Relaxed structures: Fm-3m Ir(110) on R-3m Ba3As2O8(01-12)

9 cells of Ir(110) on 2 of Ba3As2O8(01-12), with [1-1-4] along [01-1-1]; the film is strained by +0.1% and −4.0% in the plane and +1.7% along its normal. The learned potential PET-MAD placed the film on the substrate, for up to three pairs of terminations. DFT then relaxed up to 6 Å on each side of the interface, with the rest of the substrate held and the rest of the film rigid, and the same atoms of each slab alone.

The interface (As16Ba24Ir81O64), relaxed in r2SCAN+rVV10:
185
Lattice="0 7.8091 0 -11.5038 0 0 0 0 44.8" pbc="T T F"
O -5.755 6.041 7.041
O -0.003 6.041 7.041
Ba -8.63 5.348 7.559
Ba -2.878 5.348 7.559
O -5.761 1.013 7.822
O -0.009 1.013 7.822
As -5.756 7.21 8.258
As -0.004 7.21 8.258
O -10.057 3.78 9.123
O -7.2 3.78 9.123
O -4.305 3.78 9.123
O -1.448 3.78 9.123
O -10.097 6.942 9.235
O -7.161 6.939 9.24
O -4.345 6.942 9.235
O -1.409 6.939 9.24
Ba -8.626 1.481 9.28
Ba -2.874 1.481 9.28
As -5.752 3.589 9.992
As 0 3.589 9.992
O -11.502 2.083 10.766
O -5.75 2.083 10.766
Ba -8.627 5.319 11.106
Ba -2.875 5.319 11.106
O -5.754 4.791 11.21
O -0.002 4.791 11.21
O -8.628 0.257 11.655
O -2.876 0.257 11.655
Ba -5.751 7.519 11.788
Ba 0.001 7.519 11.788
O -8.627 2.972 12.146
O -2.875 2.972 12.146
As -8.628 1.452 12.867
As -2.876 1.452 12.867
O -10.016 5.877 13.572
O -7.24 5.877 13.572
O -4.264 5.877 13.572
O -1.488 5.877 13.572
Ba -5.752 3.573 13.706
Ba 0 3.573 13.706
O -10.016 1.268 13.839
O -7.24 1.268 13.839
O -4.264 1.268 13.839
O -1.488 1.268 13.839
As -8.628 5.693 14.544
As -2.876 5.693 14.544
O -8.628 4.159 15.264
O -2.876 4.159 15.264
Ba -5.752 7.438 15.559
Ba 0 7.438 15.559
O -8.628 6.899 15.748
O -2.876 6.899 15.748
O -5.752 2.364 16.171
O 0 2.364 16.171
Ba -8.628 1.825 16.361
Ba -2.876 1.825 16.361
O -5.752 5.104 16.655
O 0 5.104 16.655
As -5.752 3.571 17.376
As 0 3.571 17.376
O -10.116 0.186 18.08
O -7.14 0.186 18.08
O -4.364 0.186 18.08
O -1.388 0.186 18.08
Ba -8.628 5.691 18.214
Ba -2.876 5.691 18.214
O -10.116 3.387 18.348
O -7.14 3.387 18.348
O -4.364 3.387 18.348
O -1.388 3.387 18.348
As -5.752 0.002 19.052
As 0 0.002 19.052
O -5.733 6.266 19.72
O -0.018 6.279 19.745
Ba -8.616 1.735 20.068
Ba -2.895 1.711 20.162
O -5.738 1.165 20.294
O -0.028 1.18 20.279
O -8.588 4.431 20.634
O -2.87 4.472 20.702
Ba -5.745 3.948 20.811
Ba -0.001 3.95 20.79
O -8.621 7.152 20.993
O -2.948 7.215 21.292
As -8.613 5.673 21.802
As -2.914 5.65 21.942
O -10.074 2.333 22.545
O -10.058 5.474 22.649
O -7.321 2.163 22.663
O -4.253 2.305 22.713
O -7.205 5.487 22.714
Ba -11.444 7.737 22.709
O -4.359 5.421 22.785
O -1.457 5.472 22.779
Ba -5.718 7.733 22.799
O -1.54 2.061 23.043
As -8.761 1.865 23.53
O -8.931 0.269 23.942
As -3.012 2.139 23.867
Ba -11.405 4.086 24.329
Ba -5.993 3.838 24.354
O -3.471 0.723 24.724
O -3.01 3.537 24.847
O -8.762 2.975 24.854
Ir -3.815 0.533 26.808
Ir -8.948 2.268 26.837
Ir -2.573 4.014 26.84
Ir -6.383 1.388 26.902
Ir -7.661 5.8 26.907
Ir -10.199 6.642 26.887
Ir -1.202 7.493 26.892
Ir -0.008 3.091 26.982
Ir -5.111 4.965 26.961
Ir -4.489 2.718 28.139
Ir -7.023 3.589 28.121
Ir -9.569 4.463 28.131
Ir -0.63 5.317 28.128
Ir -8.293 0.129 28.18
Ir -10.84 0.963 28.203
Ir -1.931 1.829 28.172
Ir -3.15 6.204 28.155
Ir -5.75 7.085 28.205
Ir -3.829 0.55 29.511
Ir -8.937 2.303 29.522
Ir -2.554 4.022 29.51
Ir -6.385 1.438 29.6
Ir -11.5 3.154 29.604
Ir -5.103 4.88 29.596
Ir -7.654 5.759 29.585
Ir -10.212 6.604 29.576
Ir -1.265 7.499 29.588
Ir -10.849 0.984 30.95
Ir -0.636 5.318 30.947
Ir -3.184 6.191 30.949
Ir -5.738 7.062 30.947
Ir -8.303 0.127 30.955
Ir -1.919 1.857 30.951
Ir -4.458 2.716 30.955
Ir -7.027 3.593 30.961
Ir -9.576 4.448 30.955
Ir -3.826 0.551 32.328
Ir -6.383 1.419 32.328
Ir -8.939 2.286 32.328
Ir -11.496 3.154 32.328
Ir -2.548 4.021 32.328
Ir -5.105 4.889 32.328
Ir -7.661 5.757 32.328
Ir -10.217 6.625 32.328
Ir -1.27 7.492 32.328
Ir -8.3 0.117 33.661
Ir -10.857 0.984 33.661
Ir -1.909 1.852 33.661
Ir -4.466 2.72 33.661
Ir -7.022 3.587 33.661
Ir -9.579 4.455 33.661
Ir -0.631 5.323 33.661
Ir -3.188 6.191 33.661
Ir -5.744 7.058 33.661
Ir -3.825 0.551 35.059
Ir -6.381 1.419 35.059
Ir -8.938 2.286 35.059
Ir -11.494 3.154 35.059
Ir -2.547 4.021 35.059
Ir -5.103 4.889 35.059
Ir -7.66 5.757 35.059
Ir -10.216 6.625 35.059
Ir -1.269 7.492 35.059
Ir -8.296 0.117 36.468
Ir -10.853 0.985 36.468
Ir -1.905 1.853 36.468
Ir -4.462 2.72 36.468
Ir -7.018 3.588 36.468
Ir -9.575 4.456 36.468
Ir -0.627 5.323 36.468
Ir -3.184 6.191 36.468
Ir -5.74 7.059 36.468
Ir -3.822 0.55 37.713
Ir -6.378 1.418 37.713
Ir -8.935 2.286 37.713
Ir -11.491 3.153 37.713
Ir -2.544 4.021 37.713
Ir -5.1 4.889 37.713
Ir -7.657 5.756 37.713
Ir -10.213 6.624 37.713
Ir -1.266 7.492 37.713

The strained slab of Fm-3m Ir(110) alone (Ir81), relaxed in r2SCAN+rVV10:
81
Lattice="0 7.8091 0 -11.5038 0 0 0 0 24" pbc="T T F"
Ir -3.854 0.545 6.597
Ir -6.411 1.412 6.597
Ir -8.967 2.28 6.597
Ir -0.02 3.148 6.597
Ir -2.576 4.016 6.597
Ir -5.133 4.883 6.597
Ir -7.689 5.751 6.597
Ir -10.245 6.618 6.597
Ir -1.298 7.486 6.597
Ir -8.328 0.111 7.848
Ir -10.885 0.978 7.848
Ir -1.937 1.846 7.848
Ir -4.494 2.714 7.848
Ir -7.05 3.582 7.848
Ir -9.607 4.449 7.848
Ir -0.659 5.317 7.848
Ir -3.216 6.185 7.848
Ir -5.772 7.052 7.848
Ir -3.855 0.545 9.257
Ir -6.412 1.412 9.257
Ir -8.968 2.28 9.257
Ir -0.021 3.148 9.257
Ir -2.577 4.016 9.257
Ir -5.133 4.883 9.257
Ir -7.69 5.751 9.257
Ir -10.246 6.619 9.257
Ir -1.299 7.486 9.257
Ir -8.329 0.111 10.638
Ir -10.886 0.979 10.638
Ir -1.938 1.847 10.638
Ir -4.495 2.714 10.638
Ir -7.051 3.582 10.638
Ir -9.607 4.45 10.638
Ir -0.66 5.317 10.638
Ir -3.216 6.185 10.638
Ir -5.773 7.053 10.638
Ir -3.856 0.545 12.01
Ir -6.412 1.413 12.01
Ir -8.969 2.28 12.01
Ir -0.021 3.148 12.01
Ir -2.578 4.016 12.01
Ir -5.134 4.883 12.01
Ir -7.69 5.751 12.01
Ir -10.247 6.619 12.01
Ir -1.3 7.487 12.01
Ir -8.33 0.111 13.342
Ir -10.886 0.979 13.342
Ir -1.939 1.846 13.342
Ir -4.495 2.714 13.342
Ir -7.052 3.582 13.342
Ir -9.608 4.449 13.342
Ir -0.661 5.317 13.342
Ir -3.217 6.185 13.342
Ir -5.773 7.053 13.342
Ir -3.855 0.545 14.74
Ir -6.411 1.413 14.74
Ir -8.967 2.28 14.74
Ir -0.02 3.148 14.74
Ir -2.576 4.016 14.74
Ir -5.133 4.883 14.74
Ir -7.689 5.751 14.74
Ir -10.246 6.619 14.74
Ir -1.298 7.487 14.74
Ir -8.326 0.112 16.149
Ir -10.882 0.979 16.149
Ir -1.935 1.847 16.149
Ir -4.491 2.715 16.149
Ir -7.048 3.582 16.149
Ir -9.604 4.45 16.149
Ir -0.657 5.318 16.149
Ir -3.213 6.185 16.149
Ir -5.77 7.053 16.149
Ir -3.852 0.545 17.394
Ir -6.408 1.412 17.394
Ir -8.964 2.28 17.394
Ir -0.017 3.148 17.394
Ir -2.573 4.015 17.394
Ir -5.13 4.883 17.394
Ir -7.686 5.751 17.394
Ir -10.242 6.618 17.394
Ir -1.295 7.486 17.394
